Relaxed surfaces of TaHf3C4 (C2/m)

Miller indices refer to the conventional cell with roughly a = 10.8 Å, b = 3.2 Å, c = 5.6 Å, beta = 100.0°. A slab's termination, or an adsorbate's site, needn't be the most stable one. Unless it was free, the lattice is the bulk crystal's, which may come from another functional.

A (31-1) slab (16 C, 12 Hf and 4 Ta atoms), relaxed in RPBE:
32
Lattice="6.5412 0 0 -3.2673 6.5424 0 0 0 22.0122" pbc="T T F"
C 0.042 3.303 7.504
C 3.235 3.316 7.501
C 0.047 6.512 7.501
Hf 1.632 1.646 7.623
Hf 4.91 1.627 7.598
Hf -1.634 4.91 7.6
C 3.241 6.513 7.55
Ta 1.65 4.913 7.719
C 4.932 1.615 9.827
C -1.66 4.934 9.83
C 1.66 4.925 9.812
Ta 0.018 0.013 9.882
Hf 3.262 0.007 9.87
C 1.61 1.612 9.862
Hf -0.005 3.274 9.871
Hf 3.274 3.251 9.881
Ta 1.617 1.62 12.13
Hf 4.914 1.626 12.142
Hf -1.627 4.902 12.141
Hf 1.635 4.925 12.131
C 0.024 0.021 12.15
C 3.243 0.018 12.185
C 0.027 3.242 12.182
C 3.248 3.25 12.2
Ta 3.259 3.263 14.293
Hf 3.265 0.006 14.414
Hf 0.002 3.266 14.413
Hf 3.276 6.53 14.389
C 1.668 1.663 14.462
C 4.861 1.664 14.511
C -1.675 4.873 14.508
C 1.673 4.86 14.511

A (31-1) slab with H added as an adsorbate (16 C, 1 H, 12 Hf and 4 Ta atoms), relaxed in RPBE with the first 16 atoms held:
33
Lattice="6.5412 0 0 -3.2673 6.5424 0 0 0 22.0122" pbc="T T F"
Hf 4.91 1.627 6.348
C 0.042 3.303 6.254
C 3.235 3.316 6.251
Hf -1.634 4.91 6.35
C 0.047 6.512 6.251
C 3.241 6.513 6.3
Hf 1.632 1.646 6.373
Ta 1.65 4.913 6.469
Ta 0.018 0.013 8.632
Hf 3.262 0.007 8.62
C 1.61 1.612 8.612
C 4.932 1.615 8.577
Hf -0.005 3.274 8.621
Hf 3.274 3.251 8.631
C -1.66 4.934 8.58
C 1.66 4.925 8.562
C 0.02 0.011 10.901
C 3.246 0.011 10.937
Ta 1.612 1.618 10.862
Hf 4.913 1.618 10.866
C 0.03 3.244 10.937
Hf -1.627 4.898 10.878
Hf 1.635 4.925 10.882
C 3.252 3.25 10.955
Ta 3.308 3.215 13.026
Hf 0.036 0.014 13.111
Hf 3.235 0.026 13.135
Hf -0.026 3.235 13.138
C 1.676 1.653 13.216
C -1.665 4.862 13.244
C 4.865 1.665 13.262
C 1.683 4.86 13.333
H 1.399 4.946 14.424

A (101) slab (16 C, 12 Hf and 4 Ta atoms), relaxed in RPBE:
32
Lattice="3.2697 0 0 0 13.0947 0 0 0 22.0169" pbc="T T F"
C 0 3.254 7.544
C 0 6.56 7.491
C 0 9.9 7.523
C 0 13.02 7.517
Hf 1.635 1.607 7.608
Hf 1.635 4.907 7.601
Hf 1.635 8.204 7.619
Ta 1.635 11.453 7.728
C 1.635 1.683 9.822
C 1.635 4.861 9.83
C 1.635 11.457 9.811
Hf 0 0.033 9.89
Ta 0 3.281 9.857
Hf 0 6.527 9.867
C 1.635 8.175 9.875
Hf 0 9.788 9.898
Hf 1.635 1.668 12.119
C 0 3.281 12.142
Hf 1.635 4.929 12.15
Hf 1.635 11.423 12.127
C 0 -0.001 12.205
C 0 6.594 12.187
Ta 1.635 8.175 12.16
C 0 9.773 12.195
Ta 0 0.003 14.289
Hf 0 3.252 14.398
Hf 0 6.549 14.416
Hf 0 9.848 14.409
C 1.635 1.556 14.494
C 1.635 4.896 14.526
C 1.635 8.202 14.472
C 1.635 11.531 14.5

A (101) slab with H added as an adsorbate (32 C, 1 H, 24 Hf and 8 Ta atoms), relaxed in RPBE with the first 32 atoms held:
65
Lattice="6.5395 0 0 0 13.0947 0 0 0 22.0169" pbc="T T F"
C 0 6.56 6.241
C 3.27 6.56 6.241
C 0 3.254 6.294
C 3.27 3.254 6.294
C 0 9.9 6.273
C 3.27 9.9 6.273
C 0 13.02 6.267
C 3.27 13.02 6.267
Hf 1.635 1.607 6.358
Hf 4.905 1.607 6.358
Hf 1.635 4.907 6.351
Hf 4.905 4.907 6.351
Hf 1.635 8.204 6.369
Hf 4.905 8.204 6.369
Ta 1.635 11.453 6.478
Ta 4.905 11.453 6.478
Hf 0 0.033 8.64
Hf 3.27 0.033 8.64
C 1.635 1.683 8.572
C 4.905 1.683 8.572
Ta 0 3.281 8.607
Ta 3.27 3.281 8.607
C 1.635 4.861 8.58
C 4.905 4.861 8.58
Hf 0 6.527 8.617
Hf 3.27 6.527 8.617
C 1.635 8.175 8.625
C 4.905 8.175 8.625
Hf 0 9.788 8.648
Hf 3.27 9.788 8.648
C 1.635 11.457 8.561
C 4.905 11.457 8.561
Hf 1.635 1.662 10.871
Hf 4.905 1.656 10.862
C 0.004 3.282 10.904
C 3.266 3.282 10.904
Hf 1.635 4.931 10.906
Hf 4.905 4.925 10.901
C 0.003 6.592 10.943
C 3.267 6.592 10.943
Ta 1.635 8.184 10.906
Ta 4.905 8.19 10.895
C 0 9.776 10.944
C 3.27 9.776 10.944
Hf 1.635 11.422 10.877
Hf 4.905 11.423 10.877
C 0 13.092 10.953
C 3.27 13.092 10.953
Ta 0.003 13.088 13.037
Ta 3.267 13.088 13.037
Hf 3.3 3.205 13.137
Hf 6.51 3.205 13.137
Hf 3.301 6.587 13.145
Hf 6.508 6.587 13.145
C 1.635 1.545 13.243
C 4.905 1.552 13.249
C 1.635 8.207 13.22
C 4.905 8.203 13.214
Hf 0.002 9.861 13.157
Hf 3.268 9.861 13.157
C 1.635 11.526 13.247
C 4.905 11.526 13.25
C 1.635 4.882 13.331
C 4.905 4.896 13.272
H 1.635 5.161 14.427
